Relaxed surfaces of Fe5Pd7 (P4/mmm)

Miller indices refer to the conventional cell with roughly a = 3.8 Å, c = 11.2 Å. A slab's termination, or an adsorbate's site, needn't be the most stable one. Unless it was free, the lattice is the bulk crystal's, which may come from another functional.

A (001) slab (5 Fe and 7 Pd atoms, net moment 17.5 μB), relaxed in PBEsol with the first 4 atoms held:
12
Lattice="3.7895 0 0 0 3.7895 0 0 0 23.5835" pbc="T T F"
Pd 1.895 0 10.812
Pd 0 1.895 10.812
Fe 0 0 12.656
Fe 1.895 1.895 12.66
Pd 1.895 0 7.19
Pd 0 1.895 7.19
Fe 0 0 8.956
Fe 1.895 1.895 8.954
Pd 1.895 0 14.507
Pd 0 1.895 14.507
Fe 0 0 16.331
Pd 1.895 1.895 16.48

A (113) slab (25 Fe and 35 Pd atoms, net moment 87.7 μB), relaxed in PBEsol:
60
Lattice="5.3591 0 0 2.6796 13.8375 0 0 0 23.0998" pbc="T T F"
Pd 1.351 6.811 7.134
Pd 4.008 6.811 7.134
Pd 1.341 2.282 7.2
Pd 4.019 2.282 7.2
Pd 2.68 9.164 7.164
Pd 4.022 11.582 7.206
Pd 6.696 11.582 7.206
Fe 2.68 4.523 7.268
Fe 5.359 4.516 7.277
Fe 5.359 9.178 7.32
Fe 2.68 13.791 7.316
Fe 5.359 13.793 7.32
Fe 2.68 2.978 9.324
Fe 5.359 2.979 9.324
Pd 1.342 5.248 9.338
Pd 4.017 5.248 9.338
Fe 2.68 7.622 9.285
Fe 5.359 12.253 9.334
Pd 1.339 0.705 9.394
Pd 4.02 0.705 9.394
Pd 5.359 7.609 9.365
Pd 4.014 9.991 9.412
Pd 6.704 9.991 9.412
Fe 2.68 12.249 9.356
Fe 2.68 1.42 11.536
Pd 1.341 3.682 11.503
Pd 4.018 3.682 11.503
Pd 2.68 6.054 11.55
Fe 5.359 6.054 11.55
Fe 5.359 10.686 11.544
Pd 4.019 12.973 11.55
Pd 6.699 12.973 11.55
Fe 5.359 1.422 11.556
Pd 4.018 8.427 11.597
Pd 6.7 8.427 11.597
Fe 2.68 10.688 11.563
Pd 1.345 2.118 13.687
Pd 4.014 2.118 13.687
Pd 5.359 4.499 13.735
Pd 4.02 11.403 13.706
Pd 6.698 11.403 13.706
Fe 5.359 13.697 13.744
Fe 2.68 4.487 13.815
Pd 1.342 6.861 13.762
Pd 4.017 6.861 13.762
Fe 2.68 9.13 13.776
Fe 5.359 9.129 13.775
Fe 2.68 13.693 13.766
Fe 5.359 2.93 15.78
Fe 2.68 7.585 15.832
Fe 5.359 7.592 15.823
Fe 2.68 12.153 15.779
Fe 5.359 12.155 15.784
Pd 1.337 0.527 15.893
Pd 4.022 0.527 15.893
Pd 2.68 2.945 15.936
Pd 4.019 9.826 15.9
Pd 6.7 9.826 15.9
Pd 1.351 5.297 15.966
Pd 4.008 5.297 15.966

A (112) slab (25 Fe and 35 Pd atoms, net moment 87.8 μB), relaxed in PBEsol with the first 24 atoms held:
60
Lattice="5.3591 0 0 0 12.473 0 0 0 25.9537" pbc="T T F"
Pd 1.34 11.364 10.819
Pd 4.019 11.364 10.819
Pd 0 9.019 11.187
Fe 2.68 9.019 11.187
Pd 1.34 6.674 11.555
Pd 4.019 6.674 11.555
Fe 0 4.448 11.979
Fe 2.68 4.452 11.981
Pd 1.34 2.207 12.397
Pd 4.019 2.207 12.397
Fe 0 12.435 12.813
Fe 2.68 12.439 12.814
Pd 1.34 10.213 13.239
Pd 4.019 10.213 13.239
Fe 0 7.868 13.607
Pd 2.68 7.868 13.607
Pd 1.34 5.523 13.975
Pd 4.019 5.523 13.975
Fe 0 3.3 14.401
Fe 2.68 3.296 14.399
Pd 1.34 1.056 14.816
Pd 4.019 1.056 14.816
Fe 0 11.288 15.234
Fe 2.68 11.284 15.232
Fe 0 6.617 7.36
Fe 2.68 6.63 7.356
Pd 1.341 4.459 7.576
Pd 4.018 4.459 7.576
Fe 0 2.235 8.094
Fe 2.68 2.236 8.092
Pd 1.337 0.065 8.369
Pd 4.022 0.065 8.369
Pd 2.68 10.185 8.757
Fe 0 10.216 8.876
Pd 1.333 7.905 9.076
Pd 4.026 7.905 9.076
Fe 0 5.609 9.544
Fe 2.68 5.611 9.538
Pd 1.34 3.359 10.006
Pd 4.019 3.359 10.006
Fe 0 1.097 10.355
Fe 2.68 1.096 10.375
Pd 1.342 9.051 15.642
Pd 4.017 9.051 15.642
Pd 0 6.719 16.031
Fe 2.68 6.728 16.107
Pd 1.345 4.358 16.369
Pd 4.014 4.358 16.369
Fe 0 2.139 16.807
Fe 2.68 2.139 16.778
Pd 1.341 12.33 17.246
Pd 4.018 12.33 17.246
Fe 0 10.124 17.54
Fe 2.68 10.12 17.552
Pd 1.352 7.896 18.085
Pd 4.008 7.896 18.085
Fe 0 5.507 18.303
Pd 2.68 5.573 18.442
Pd 1.33 3.19 18.736
Pd 4.029 3.19 18.736

A (100) slab (15 Fe and 21 Pd atoms, net moment 53.1 μB), relaxed in PBEsol with the first 12 atoms held:
36
Lattice="3.7895 0 0 0 11.263 0 0 0 23.7537" pbc="T T F"
Fe 0 0 10.929
Pd 1.895 1.96 10.929
Fe 0 3.788 10.929
Pd 1.895 5.632 10.929
Fe 0 7.475 10.929
Pd 1.895 9.303 10.929
Pd 1.895 0 12.824
Pd 0 1.96 12.824
Fe 1.895 3.783 12.824
Pd 0 5.632 12.824
Fe 1.895 7.48 12.824
Pd 0 9.303 12.824
Pd 1.895 1.953 7.105
Pd 1.895 5.632 7.139
Pd 1.895 9.31 7.105
Fe 0 0 7.259
Fe 0 3.772 7.285
Fe 0 7.491 7.285
Pd 1.895 0 9.001
Pd 0 1.948 9.02
Fe 1.895 3.788 9.021
Pd 0 5.632 9.034
Fe 1.895 7.475 9.021
Pd 0 9.315 9.02
Pd 1.895 1.94 14.719
Fe 0 3.78 14.718
Pd 1.895 5.632 14.71
Fe 0 7.483 14.718
Pd 1.895 9.323 14.719
Fe 0 0 14.849
Fe 1.895 3.777 16.436
Fe 1.895 7.486 16.436
Pd 1.895 0 16.612
Pd 0 2.041 16.627
Pd 0 5.632 16.614
Pd 0 9.223 16.627

A (111) slab (20 Fe and 28 Pd atoms, net moment 71 μB), relaxed in PBEsol:
48
Lattice="5.3591 0 0 2.6796 11.5774 0 0 0 23.8537" pbc="T T F"
Pd 1.35 1.656 7.244
Pd 4.009 1.656 7.244
Fe 2.68 7.191 7.356
Fe 5.359 7.189 7.352
Pd 1.339 5.107 7.985
Pd 4.02 5.107 7.985
Pd 2.68 11.006 8.022
Fe 5.359 11.078 8.138
Pd 4.027 8.814 8.76
Pd 6.691 8.814 8.76
Fe 2.68 3.036 8.909
Fe 5.359 3.041 8.937
Fe 2.68 6.638 9.699
Fe 5.359 6.628 9.689
Pd 1.335 0.997 9.836
Pd 4.024 0.997 9.836
Pd 1.341 4.511 10.619
Pd 4.018 4.511 10.619
Fe 2.68 10.347 10.58
Pd 5.359 10.338 10.637
Pd 4.019 8.128 11.417
Pd 6.699 8.128 11.417
Fe 2.68 2.43 11.566
Fe 5.359 2.44 11.586
Fe 2.68 6.047 12.288
Fe 5.359 6.037 12.267
Pd 1.34 0.348 12.436
Pd 4.019 0.348 12.436
Pd 1.341 3.966 13.235
Pd 4.018 3.966 13.235
Pd 2.68 9.716 13.216
Fe 5.359 9.707 13.273
Pd 4.024 7.479 14.017
Pd 6.694 7.479 14.017
Fe 2.68 1.839 14.154
Fe 5.359 1.848 14.164
Fe 2.68 5.441 14.945
Fe 5.359 5.436 14.917
Pd 4.011 11.239 15.094
Pd 6.707 11.239 15.094
Fe 2.68 8.976 15.715
Pd 5.359 9.048 15.832
Pd 1.339 3.37 15.868
Pd 4.02 3.37 15.868
Fe 2.68 1.285 16.498
Fe 5.359 1.287 16.502
Pd 4.009 6.821 16.61
Pd 6.709 6.821 16.61
